Relaxed structures: Pnma Ca2Ge(011) on Fm-3m Xe(110)

1 cell of Ca2Ge(011) on 3 of Xe(110), with [100] along [1-1-2]; the film is strained by +3.8% and −1.6% in the plane and −0.8% along its normal. The learned potential PET-MAD placed the film on the substrate, for up to three pairs of terminations. DFT then relaxed up to 6 Å on each side of the interface, with the rest of the substrate held and the rest of the film rigid, and the same atoms of each slab alone.

The interface (48 Ca, 24 Ge and 27 Xe atoms), relaxed in r2SCAN+rVV10:
99
Lattice="4.3282 6.1209 0 -8.6563 6.1209 0 0 0 57.6" pbc="T T F"
Xe -4.349 6.123 6.606
Xe -0.021 6.123 6.606
Xe 4.308 6.123 6.606
Xe -2.188 3.061 8.863
Xe 2.14 3.061 8.863
Xe -2.188 9.181 8.863
Xe -4.354 6.117 11.074
Xe -0.026 6.117 11.074
Xe 4.302 6.117 11.074
Xe -2.164 3.061 13.296
Xe 2.164 3.061 13.296
Xe -2.164 9.181 13.296
Xe 0 0 15.46
Xe -4.328 6.121 15.46
Xe 0 6.121 15.46
Xe -2.164 3.061 17.624
Xe 2.164 3.061 17.624
Xe -2.164 9.181 17.624
Xe -4.26 6.113 19.826
Xe 0.049 6.1 19.764
Xe -8.575 6.138 19.857
Xe -2.083 3.01 22
Xe -6.32 9.2 22.022
Xe -2.071 9.181 22.057
Xe 0.107 5.997 23.932
Xe -4.192 6.037 24.091
Xe -8.446 6.287 24.257
Ca 1.3 7.151 26.995
Ca -4.528 8.095 26.998
Ca 0.629 2.112 27.652
Ca -4.333 4.282 27.662
Ge 2.518 4.49 27.93
Ge -1.622 7.822 27.924
Ge -1.949 2.976 28.967
Ge -6.009 6.42 28.969
Ca -0.213 5.34 29.103
Ca -3.326 10.117 29.107
Ca 3.13 6.523 30.287
Ca -3.338 6.578 30.288
Ca -0.195 8.703 30.758
Ca -6.49 8.973 30.752
Ca -1.271 3.605 31.892
Ca -6.371 5.573 31.889
Ge 0.677 6.001 32.055
Ge -3.652 9.064 32.056
Ge 0.494 1.533 33.195
Ge -3.829 4.597 33.196
Ca 3.251 5.038 33.377
Ca -1.895 6.95 33.374
Ca -5.274 7.743 34.446
Ca 1.38 7.953 34.449
Ca 0.183 4.221 35.023
Ca -2.137 10.126 35.024
Ca 0.32 0.806 36.095
Ca -3.193 5.013 36.095
Ge -1.255 7.367 36.272
Ge -5.584 10.43 36.274
Ge -1.437 2.899 37.413
Ge -5.761 5.963 37.414
Ca 1.319 6.404 37.594
Ca -3.827 8.316 37.591
Ca 1.451 2.988 38.664
Ca -0.551 9.319 38.666
Ca -1.748 5.587 39.24
Ca -4.069 11.492 39.242
Ca -1.612 2.172 40.313
Ca -5.125 6.378 40.313
Ge 1.141 5.675 40.492
Ge -3.186 8.732 40.49
Ge -3.369 4.265 41.63
Ge -7.692 7.329 41.632
Ca -0.612 7.77 41.812
Ca -5.758 9.682 41.809
Ca -0.481 4.354 42.882
Ca -2.483 10.685 42.884
Ca 2.656 6.737 43.459
Ca -3.68 6.953 43.458
Ca -3.543 3.538 44.531
Ca -7.056 7.744 44.531
Ge -0.791 7.04 44.709
Ge -5.118 10.098 44.708
Ge -0.968 2.574 45.849
Ge -5.3 5.631 45.848
Ca 0.967 4.926 46.027
Ca -2.544 9.136 46.03
Ca -2.47 5.72 47.156
Ca 4.217 5.992 47.155
Ca -5.614 8.093 47.615
Ca 0.929 8.168 47.609
Ca -0.074 3.227 48.83
Ca -5.62 4.564 48.834
Ge 1.637 5.612 48.929
Ge -2.968 8.278 48.934
Ge -2.809 4.072 50.014
Ge -7.333 6.865 50.009
Ca -0.946 6.466 50.251
Ca -4.641 10.431 50.255
Ca -1.615 1.428 50.982
Ca -4.442 6.62 50.988

The strained slab of Pnma Ca2Ge(011) alone (48 Ca and 24 Ge atoms), relaxed in r2SCAN+rVV10:
72
Lattice="4.3282 6.1209 0 -8.6563 6.1209 0 0 0 38.4" pbc="T T F"
Ca 1.293 7.128 7.201
Ca -4.519 8.088 7.2
Ca 0.619 2.095 7.888
Ca -4.326 4.282 7.888
Ge 2.517 4.489 8.17
Ge -1.623 7.815 8.17
Ge -1.959 2.962 9.207
Ge -6.005 6.423 9.207
Ca -0.223 5.332 9.335
Ca -3.332 10.118 9.334
Ca 3.114 6.522 10.535
Ca -3.342 6.576 10.534
Ca -0.195 8.701 10.998
Ca -6.498 8.97 10.997
Ca -1.279 3.603 12.133
Ca -6.38 5.568 12.131
Ge 0.666 6 12.299
Ge -3.663 9.063 12.301
Ge 0.484 1.532 13.44
Ge -3.84 4.596 13.441
Ca 3.24 5.037 13.621
Ca -1.905 6.949 13.618
Ca -5.284 7.742 14.691
Ca 1.37 7.952 14.693
Ca 0.173 4.22 15.267
Ca -2.148 10.125 15.269
Ca 0.309 0.804 16.34
Ca -3.204 5.011 16.34
Ge -1.265 7.365 16.517
Ge -5.595 10.428 16.519
Ge -1.448 2.898 17.657
Ge -5.771 5.962 17.659
Ca 1.309 6.403 17.839
Ca -3.837 8.315 17.836
Ca 1.44 2.986 18.909
Ca -0.562 9.318 18.911
Ca -1.759 5.586 19.485
Ca -4.079 11.491 19.486
Ca -1.622 2.17 20.558
Ca -5.135 6.377 20.558
Ge 1.13 5.673 20.736
Ge -3.197 8.731 20.735
Ge -3.379 4.264 21.875
Ge -7.703 7.328 21.876
Ca -0.623 7.769 22.057
Ca -5.769 9.68 22.054
Ca -0.491 4.352 23.127
Ca -2.494 10.684 23.129
Ca 2.645 6.736 23.704
Ca -3.691 6.952 23.703
Ca -3.554 3.536 24.775
Ca -7.067 7.743 24.776
Ge -0.802 7.039 24.954
Ge -5.129 10.097 24.953
Ge -0.978 2.573 26.094
Ge -5.311 5.63 26.093
Ca 0.956 4.925 26.272
Ca -2.555 9.134 26.274
Ca -2.48 5.719 27.401
Ca 4.206 5.991 27.4
Ca -5.624 8.092 27.86
Ca 0.919 8.167 27.854
Ca -0.084 3.226 29.075
Ca -5.631 4.562 29.079
Ge 1.627 5.611 29.174
Ge -2.979 8.277 29.179
Ge -2.82 4.071 30.258
Ge -7.343 6.864 30.254
Ca -0.956 6.465 30.496
Ca -4.651 10.43 30.499
Ca -1.626 1.426 31.226
Ca -4.453 6.618 31.233
